Relaxed structures: amorphous As15Si14Te58.2Se12.8

A learned potential made each cell by melting and quenching, and set its density. DFT then relaxed only the atoms.

A cell of the glass (As12Se10Si11Te46), relaxed in r2SCAN-D3:
79
Lattice="13.9754 0 0 0 13.9754 0 0 0 13.9754" pbc="T T T"
Te 0.404 6.21 0.047
Si 9.965 1.065 0.22
As 1.319 8.662 0.202
Te 5.897 1.09 0.346
Te 10.42 3.515 0.625
As 5.813 12.445 0.612
Te 13.256 2.981 0.743
Te 7.463 8.748 0.727
Te 9.857 10.213 0.908
As 11.516 8.137 1.032
Te 2.877 2.978 1.06
Te 7.196 4.349 1.072
Te 3.214 12.229 1.078
As 3.336 7.78 1.321
Se 13.716 13.074 1.727
Te 13.623 9.203 2.168
As 9.721 13.743 2.227
Se 6.599 12.089 2.846
As 4.083 9.494 2.95
As 2.106 6.539 3.114
Si 11.912 13.407 3.111
Te 10.348 7.107 3.166
As 3.027 13.585 3.295
Te 3.502 4.317 3.395
Te 6.109 7.881 3.472
Te 12.226 5.159 3.568
Te 9.459 1.643 4.045
Te 0.611 2.679 4.084
Si 5.267 13.486 4.077
Se 6.042 1.668 4.311
Se 11.902 11.427 4.284
Te 9.421 11.175 4.847
Te 12.122 1.285 4.921
Te 7.897 5.341 4.967
Te 3.607 7.759 4.974
As 2.776 11.79 5.07
Te 13.11 6.335 5.971
Se 4.906 12.446 6.086
Te 0.897 13.245 6.267
As 5.407 1.867 6.699
Te 5.415 4.499 6.748
Te 1.667 5.514 6.739
Te 1.405 2.731 6.753
Se 10.222 7.984 6.817
Si 8.243 6.807 6.945
Te 11.447 3.933 7.366
Se 6.554 8.322 7.392
Se 13.973 9.517 7.482
Te 9.31 11.787 7.486
Se 7.66 1.431 7.634
Si 0.663 11.596 8.194
Si 10.135 9.577 8.474
Te 11.064 1.536 8.863
Te 8.171 5.484 9.107
Si 12.413 9.813 9.184
Te 2.923 11.837 9.216
Te 3.971 4.164 9.343
As 12.947 4.771 9.374
Si 7.05 7.694 9.55
Se 12.938 12.018 9.666
Si 7.04 1.415 9.836
Te 4.489 1.522 9.905
Te 0.653 1.446 10.223
Te 11.222 6.391 10.529
Te 8.731 9.286 10.605
As 12.386 2.749 10.762
Te 4.949 7.265 10.881
Te 7.694 13.241 11.063
Te 12.94 8.44 11.229
Te 8.139 3.049 11.433
Te 2.259 10.414 11.536
Te 1.797 5.306 11.832
Te 4.797 9.694 12.218
Te 11.486 13.852 12.586
Te 1.668 0.476 12.667
Si 7.985 1.013 12.901
Te 4.2 4.537 13.209
Te 8.128 6.35 13.433
Si 13.472 0.592 13.95

A cell of the glass (As12Se10Si11Te46), relaxed in r2SCAN-D3:
79
Lattice="13.9754 0 0 0 13.9754 0 0 0 13.9754" pbc="T T T"
Se 13.126 2.922 0.025
Te 2.296 11.347 0.08
Se 10.28 11.315 0.142
As 10.62 5.389 0.337
Te 8.716 7.096 0.836
Te 5.211 13.892 0.793
Te 8.501 3.113 0.906
As 1.259 5.881 0.91
Te 2.838 3.83 1.503
Te 4.542 8.037 1.457
Se 7.183 10.358 1.852
Te 5.951 2.334 2.061
Si 9.199 11.428 2.189
Te 1.569 0.229 2.486
Si 8.366 5.102 2.457
Te 11.979 6.072 2.52
Te 5.392 11.962 2.72
Te 9.034 13.826 2.747
Te 0.776 11.595 2.965
Te 6.097 5.303 3.371
Te 11.195 2.612 4.029
Te 10.497 10.299 4.069
As 10.185 5.099 4.159
As 0.179 1.119 4.501
Te 9.031 8.028 4.479
Te 2.75 6.233 4.69
Te 4.325 1.732 4.771
Te 0.258 4.978 4.799
Te 13.183 12.783 5.007
Te 7.757 13.611 5.241
Se 0.145 9.17 5.498
As 5.227 3.929 6.003
Te 4.138 9.722 6.01
Si 2.155 8.22 6.128
As 12.481 7.66 6.395
Te 3.109 12.463 6.366
Se 7.584 3.34 6.51
Te 2.237 1.413 6.672
Te 11.213 2.05 6.717
As 7.923 8.765 6.74
Te 9.988 13.483 6.773
Se 6.417 6.972 7.232
Te 0.022 4.244 7.474
Si 7.652 5.148 7.912
Se 11.443 9.356 7.919
Te 5.698 13.971 8.185
Te 4.076 3.255 8.414
Te 10.056 5.668 8.424
As 13.501 6.627 8.448
Si 9.555 8.141 8.371
As 1.733 11.421 8.404
Te 1.924 7.615 8.547
Te 13.763 13.187 8.74
Te 6.872 11.567 8.923
Te 7.732 1.477 9.389
Te 6.304 4.494 10.005
As 4.903 10.415 10.272
Te 3.103 12.281 10.445
Te 8.448 8.997 10.532
Se 10.53 12.097 10.48
Te 11.299 1.992 10.655
Te 1.116 4.526 10.87
Si 12.793 12.169 10.864
Te 13.684 9.799 11.027
Te 1.634 1.856 11.177
Te 7.324 6.729 11.584
Si 10.142 13.967 11.748
Te 7.685 0.42 11.945
Se 3.109 8.009 12.002
Si 13.306 1.54 12.147
Te 12.097 6.542 12.526
Se 5.745 10.682 12.55
As 13.32 13.273 12.975
Si 13.963 4.888 13.117
Te 4.48 4.44 13.31
Si 4.004 9.524 13.49
Te 0.026 9.821 13.743
Si 3.272 6.589 13.79
As 11.06 13.599 13.935

A cell of the glass (As12Se10Si11Te46), relaxed in r2SCAN-D3:
79
Lattice="13.9754 0 0 0 13.9754 0 0 0 13.9754" pbc="T T T"
Te 8.617 2.791 0.015
Te 8.792 10.099 0.002
Si 9.551 5.087 0.31
Te 12.073 4.822 0.765
Te 0.519 8.131 0.959
Te 11.053 9.355 1.335
Si 1.357 1.26 1.41
Te 9.773 13.334 1.403
Se 3.231 13.902 1.378
Te 4.888 3.884 1.59
Te 4.205 6.529 1.811
Te 8.173 6.604 1.846
Se 13.368 0.256 1.96
Te 9.814 1.911 2.632
Te 0.866 10.16 2.806
Te 3.686 10.42 2.893
Te 2.075 3.081 3.049
Te 6.797 11.531 3.032
Te 12.376 6.06 3.215
As 10.912 11.991 3.341
Te 6.232 3.342 4.032
Te 2.518 6.639 4.001
As 4.863 1.007 4.15
Si 13.319 0.442 4.239
Te 8.997 10.338 4.294
Si 3.86 8.678 4.72
Te 10.926 4.34 4.852
Te 8.55 5.688 4.913
Te 10.892 0.258 4.955
Te 0.094 2.658 5.078
Te 0.534 12.446 5.224
Te 6.623 13.319 5.158
Se 6.001 8.019 5.308
Te 11.648 8.653 5.335
Te 3.871 1.884 6.405
Te 7.993 2.571 6.925
Te 3.081 9.451 6.996
Si 4.963 7.794 7.343
Te 0.084 6.505 7.531
Te 4.039 5.45 7.61
As 0.416 13.6 7.583
As 6.093 1.084 7.894
Te 10.711 8.897 7.854
Te 3.005 13.687 7.914
Te 10.624 11.786 8.109
Te 7.899 5.023 8.221
Te 7.875 11.854 8.319
Se 12.591 3.306 8.688
Te 0.282 11.293 8.909
As 13.079 8.252 9.207
Te 6.595 8.13 9.276
Si 13.91 4.973 9.537
Te 10.139 0.967 9.589
Se 4.621 11.309 9.775
As 12.747 1.317 10.128
Te 5.363 2.251 10.066
Si 3.59 5.78 10.058
As 1.989 4.039 10.367
As 7.319 3.92 10.617
Se 2.767 7.901 10.559
Si 4.717 9.136 10.653
As 8.299 11.27 10.855
Te 12.388 11.837 10.944
Te 12.766 6.504 11.169
Te 1.968 0.318 11.619
Si 6.022 11.575 11.622
Te 5.419 5.322 11.788
Te 9.361 13.541 11.822
Se 9.3 6.31 12.323
Te 12.393 2.089 12.629
Te 1.799 4.359 12.949
As 5.214 9.717 12.926
Se 5.679 13.441 12.874
Se 2.992 10.778 13.081
Si 0.915 1.998 13.177
Se 13.601 11.601 13.208
Si 3.444 13.034 13.246
As 12.793 9.332 13.332
As 7.691 7.746 13.399

A cell of the glass (As12Se10Si11Te46), relaxed in r2SCAN-D3:
79
Lattice="13.9754 0 0 0 13.9754 0 0 0 13.9754" pbc="T T T"
Te 5.342 4.214 0.023
Si 0.458 5.841 0.018
Te 3.599 11.321 0.008
Si 7.33 2.725 0.338
Te 8.662 6.563 0.696
Te 10.972 1.193 0.873
Te 9.923 12.598 1.011
Te 1.725 0.164 1.126
Te 12.435 5.196 1.412
Se 1.57 7.149 1.545
As 12.352 8.481 1.515
As 0.754 2.582 1.6
Te 5.483 12.113 1.763
Te 13.644 10.826 1.874
Se 7.4 1.746 2.455
Te 10.149 9.077 2.805
Te 3.85 0.553 2.895
Si 9.612 2.057 2.888
As 13.625 7.008 3.041
Te 2.75 3.303 3.121
As 11.277 11.561 3.058
Se 4.736 7.175 3.289
Te 12.676 0.088 3.65
As 6.169 9.048 3.721
Te 9.92 4.426 3.77
As 2.796 11.307 4.263
Te 8.672 12.663 4.436
Te 1.758 8.889 4.691
As 10.311 0.737 4.764
Se 5.798 4.04 4.756
Si 4.651 5.956 5.244
Te 7.679 7.793 5.476
Te 5.071 10.734 5.478
Te 13.206 12.156 5.719
Te 2.261 5.248 5.799
As 1.956 0.822 5.932
Te 13.133 3.666 5.994
As 10.491 3.434 6.141
As 1.765 12.329 6.313
Te 12.541 8.063 6.43
Te 4.519 0.615 6.469
Si 5.602 2.878 6.741
Se 5.666 7.124 6.941
Te 7.871 1.922 7.172
As 0.921 8.951 7.178
Te 8.403 12.856 7.216
Te 9.64 5.458 7.735
Te 9.647 10.195 7.706
Se 11.423 0.949 8.083
Si 13.313 2.287 8.068
Te 2.17 6.836 8.102
Se 1.297 1.143 8.268
Te 12.019 6.37 8.596
Te 5.065 4.338 8.77
Te 7.057 9.671 9.041
Te 13.082 11.611 9.623
Si 10.663 10.909 9.917
Si 11.852 13.805 10
Te 13.154 3.643 10.196
Te 5.506 12.662 10.23
Te 4.322 9.307 10.305
Te 4.256 2.31 10.456
As 6.577 1.107 10.563
Se 9.833 12.913 10.734
Se 7.144 6.539 11.164
Si 7.978 8.692 11.178
Te 10.493 8.901 11.422
Te 13.305 1.173 11.569
Te 0.175 7.031 11.763
Te 3.309 13.195 11.75
Te 1.203 9.544 12.109
Si 5.019 9.542 12.666
Te 13.242 11.336 13.039
Te 6.955 0.559 13.135
Te 7.404 10.145 13.152
Te 1.543 3.718 13.305
Si 6.496 6.353 13.367
Te 9.358 4.067 13.613
Se 4.629 7.626 13.868

A cell of the glass (As12Se10Si11Te46), relaxed in r2SCAN-D3:
79
Lattice="13.9754 0 0 0 13.9754 0 0 0 13.9754" pbc="T T T"
Te 9.28 9.446 0.061
Si 0.014 12.604 0.076
Si 3.502 11.784 0.195
Te 5.253 5.876 0.393
Te 1.735 2.281 0.627
Te 12.323 6.61 0.613
Te 5.706 8.705 0.552
As 7.132 13.085 0.748
Te 13.264 0.944 0.765
Te 3.062 9.525 1.244
Si 8.468 11.278 1.617
Se 3.62 13.424 1.785
As 9.225 4.923 1.934
Te 2.725 5.053 1.911
Te 11.451 8.847 1.989
Se 0.466 11.301 1.953
Te 5.809 2.496 2.162
Si 6.836 4.806 2.15
Te 9.797 0.922 2.388
As 10.205 12.283 2.906
Si 1.984 12.57 3.157
As 8.954 7.037 3.264
Te 6.858 10.323 3.312
Te 12.422 3.719 3.618
Se 3.547 6.897 3.613
Te 7.69 1.665 3.978
Te 0.105 8.392 4.247
Te 0.856 0.525 4.266
Te 1.14 4.136 4.258
Te 6.937 5.814 4.43
As 10.914 6.59 4.799
Te 8.588 11.898 4.976
As 1.811 6.625 5.21
Te 2.964 11.412 5.163
Si 11.567 3.097 5.967
Se 10.653 8.688 6.034
Si 2.428 13.701 6.105
Se 4.226 1.147 6.172
Te 11.752 13.133 6.313
Te 9.929 1.225 6.41
Si 12.856 8.426 6.472
Te 10.03 4.957 6.675
Te 6.626 8.537 7.017
Se 13.425 2.689 7.249
Te 4.667 5.593 7.31
Se 13.445 6.533 7.646
Te 6.433 3.464 7.675
Se 2.881 8.194 7.949
Te 7.137 11.106 7.924
Si 13.047 0.533 7.977
Se 13.621 9.995 7.965
Si 4.415 2.063 8.283
Te 1.345 13.52 8.403
Te 4.54 11.859 8.508
Si 0.745 8.103 8.757
Te 2.651 3.786 8.908
As 6.082 7.174 9.236
Te 9.532 8.541 9.474
As 10.738 12.179 9.675
As 4.241 8.628 9.994
Te 4.913 0.327 10.083
Te 11.985 0.465 10.268
Te 1.087 2.168 10.641
Te 8.63 3.664 10.773
Te 8.42 12.536 10.795
As 12.464 11.097 11.108
Te 0.711 7.71 11.259
Te 11.591 8.586 11.251
Te 7.472 8.435 11.395
Te 3.327 6.7 11.483
Te 4.982 2.444 12.277
Te 10.887 3.867 12.37
Te 1.86 12.446 12.366
Te 0.962 4.069 12.676
As 7.434 2.73 12.872
Te 8.836 0.246 13.034
Te 5.764 11.65 13.006
Se 11.969 11.762 13.376
As 9.935 5.928 13.725

A cell of the glass (As12Se10Si11Te46), relaxed in r2SCAN-D3:
79
Lattice="13.9754 0 0 0 13.9754 0 0 0 13.9754" pbc="T T T"
Te 5.329 12.177 0.025
Te 5.456 1.066 0.084
Si 12.438 2.558 0.094
Si 9.345 3.922 0.126
Te 8.996 1.489 0.619
Te 2.536 2.243 0.555
Te 3.428 6.111 0.682
Te 0.317 3.976 0.996
Se 1.824 12.14 1.17
Si 12.436 13.717 1.343
Te 11.121 11.594 1.648
Te 8.984 7.768 1.761
As 11.235 1.715 1.997
Te 13.574 8.208 2.245
Te 9.682 5.199 2.365
Te 5.512 5.608 2.461
As 6.411 8.043 2.489
Si 0.413 13.28 2.609
Te 5.1 1.317 2.857
Te 2.265 8.512 2.977
Si 2.126 10.987 3.122
Si 12.611 10.383 3.318
Se 1.569 0.991 3.619
Te 7.258 0.09 4.037
Te 4.471 11.416 4.021
As 12.774 3.627 4.094
Te 0.892 5.206 4.433
As 0.25 11.727 4.401
Te 8.71 2.256 4.817
Si 6.786 8.15 4.86
Se 11.186 9.614 4.87
Te 13.499 1.356 5.126
Te 12.839 7.573 5.315
Te 7.793 10.415 5.387
Te 8.338 6.246 5.468
Se 4.882 8 6.175
Si 4.277 10.249 6.278
Te 11.611 4.015 6.442
Te 1.909 4.094 6.717
Te 5.451 2.469 6.812
Se 2.147 10.32 7.12
As 8.011 2.377 7.355
Se 2.57 0.09 7.786
Se 5.324 11.548 7.845
Te 8.843 9.748 7.92
Te 8.538 13.837 7.936
Si 13.643 4.108 7.979
Te 7.818 7.053 8.093
Te 11.952 7.825 8.098
As 12.113 0.74 8.162
Si 3.114 11.949 8.432
Te 13.15 12.377 8.482
Se 1.495 7.259 8.874
Te 4.009 3.257 9.091
Te 9.9 5.615 9.341
As 13.435 6.113 9.395
Se 13.485 2.359 9.469
As 10.262 0.394 9.837
As 2.946 0.896 10.039
Te 10.765 11.807 10.151
Te 4.934 6.327 10.401
Te 7.962 3.884 10.458
Te 5.727 8.973 10.477
Te 5.516 0.669 10.649
Si 2.48 6.742 10.84
Te 2.69 11.89 10.898
As 5.519 12.099 11.38
Te 1.721 4.416 11.494
Te 9.577 8.518 11.54
Te 13.836 9.94 11.688
Te 8.432 12.421 12.023
Te 11.994 8.047 12.712
Te 1.936 8.429 12.713
Se 11.24 4.083 12.809
Te 13.06 0.37 12.936
Te 7.401 4.981 12.925
As 3.807 4.017 13.053
Te 6.069 9.128 13.206
As 8.534 10.141 13.319
